K2In2S3Te (C2)

This crystal was derived from Ag2In2S3Te (C2; itself a constructed crystal) by replacing Ag by K.

We optimised the atoms and lattice with plane-wave PBEsol in VASP, keeping the symmetry. For comparison we relaxed it with the hybrid HSE06 (VASP) and the machine-learned potential PET-OMat-S.

Computing times, on virtual CPUs of a shared Intel Xeon server
Method | k-points | One run
PBEsol (VASP) | 5×5×5 | 3.3 min on 1 CPU
r2SCAN (VASP) | 5×5×5 | 4.2 min on 2 CPUs
M06 (VASP) | 3×3×3 | 12 min on 8 CPUs
HSE06 (VASP) | 3×3×3 | 7.3 min on 16 CPUs
PET-OMat-S | n/a | under 1 s on 1 CPU
One run is the wall time to compute the 8-atom cell from scratch, at fixed geometry with those k-points, plus any analysis of its bands, orbitals and charges, which differs between methods. Semilocal runs correct the energies, forces and stresses of HSE06 (VASP) for a coarse k-mesh, and a single run's time leaves them out.

The cell's proportions changed by 56% as it relaxed. Spin-orbit coupling is left out of the properties listed below, though the crystal holds Te. The formation energy's elemental references include the S8 molecule. The HSE06 k-mesh is coarse, which can put its gap about 0.05 eV off.

The crystal is monoclinic (C2). Its primitive cell in extended XYZ format, in Å:
8
Lattice="5.6808 -3.6204 -1.0459 5.6808 3.6204 -1.0459 -3.2598 0 6.6734" pbc="T T T"
S 4.051 -1.501 2.291
S 1.744 1.582 1.634
S 6.358 1.582 2.948
K -1.154 0.056 5.57
K 9.256 0.056 -0.989
In 5.912 -0.22 1.325
In 2.19 -0.22 3.257
Te 5.681 1.228 -1.046

Property | PBEsol | HSE06 | PET-OMat-S
Band gap (eV) | 1.77 | 2.80 | n/a
Formation energy (eV/atom) | −0.838 | −0.962 | −0.863
Volume per atom (Å³) | 31.23 | 32.54 | 33.44
Mean static permittivity | 9.9 | n/a | n/a
Harmonic-mean electron mass (m_e) | 0.298 | 0.322 | n/a
Harmonic-mean hole mass (m_e) | 0.70 | 0.84 | n/a

In PBEsol the gap is direct; the valence edge is mainly S p and Te p; the conduction edge is mainly In s, S p and S s.

At 0 K, PBEsol finds almost no stiffness against one strain.